Ca4Pd4MgZn (C2/m)

Ca4Pd4MgZn was modelled from Ca2Pd2Zn (Immm; itself a constructed crystal) by replacing 50% of the Zn by Ag in an ordered pattern, then replacing Ag by Hg, then replacing Hg by Mg.

The geometry is from r2SCAN (500 eV cutoff) under symmetry constraints. Values from the hybrid HSE06, PBEsol and the hybrid HSEsol+SOC follow a separate relaxation.

Computing times, on virtual CPUs of a shared Intel Xeon server
Method | k-points | One run
r2SCAN | 6×6×5 | 2.3 min on 2 CPUs
PBEsol | 6×6×5 | 2.4 min on 1 CPU
r2SCAN (second run) | 6×6×5 | 2.7 min on 1 CPU
HSE06 | 6×6×5 | 3.6 min on 8 CPUs
HSEsol+SOC | 6×6×5 | 16 min on 16 CPUs
One run is the wall time to compute the 10-atom cell from scratch, at fixed geometry with those k-points, plus any analysis of its bands, orbitals and charges, which differs between methods.

HSE06 tends to make a metal's bands too wide and its moments too large, so a GGA is often nearer to measurement. HSEsol+SOC tends to make a metal's bands too wide and its moments too large, so a GGA is often nearer to measurement. HSEsol is HSE06's screened hybrid on PBEsol in place of PBE. The density of states is a broadened average over interpolated bands, and can be 20% or more from the value at the Fermi level itself. The k-mesh alone can make changes of about 3% in the density of states, so its trend here is hardly resolved.

The crystal is monoclinic (C2/m). Its primitive cell in POSCAR format:
Ca4Pd4MgZn
1.0
-2.145 2.9098 -4.4036
2.145 -2.9098 -4.4036
-4.2699 -5.8049 0
Ca Mg Zn Pd
4 1 1 4
Direct
0.7 0.6983 0.0045
0.1983 0.2 0.4955
0.3017 0.3 0.0045
0.8 0.8017 0.4955
0.75 0.25 0.75
0.25 0.75 0.25
0.1356 0.8644 0.8753
0.6238 0.3762 0.3648
0.3644 0.6356 0.6247
0.8762 0.1238 0.1352

At 0 K, r2SCAN finds no imaginary vibration at the zone centre.

Property | Method and value
Formation energy (eV/atom) | r2SCAN gives −0.681, HSE06 gives −0.756, PBEsol gives −0.645
Volume per atom (Å³) | r2SCAN gives 21.91, HSE06 gives 22.40, PBEsol gives 21.35, HSEsol+SOC gives 21.60
Bulk modulus (GPa) | PBEsol gives 65
Density of states at E_F (states/eV per atom) | r2SCAN gives 0.39, HSE06 gives 0.32, PBEsol gives 0.40, HSEsol+SOC gives 0.32
Shear modulus (GPa) | PBEsol gives 28
Debye temperature from elasticity (K) | PBEsol gives 279

It has no band gap in r2SCAN. It has none in HSE06 or HSEsol+SOC either.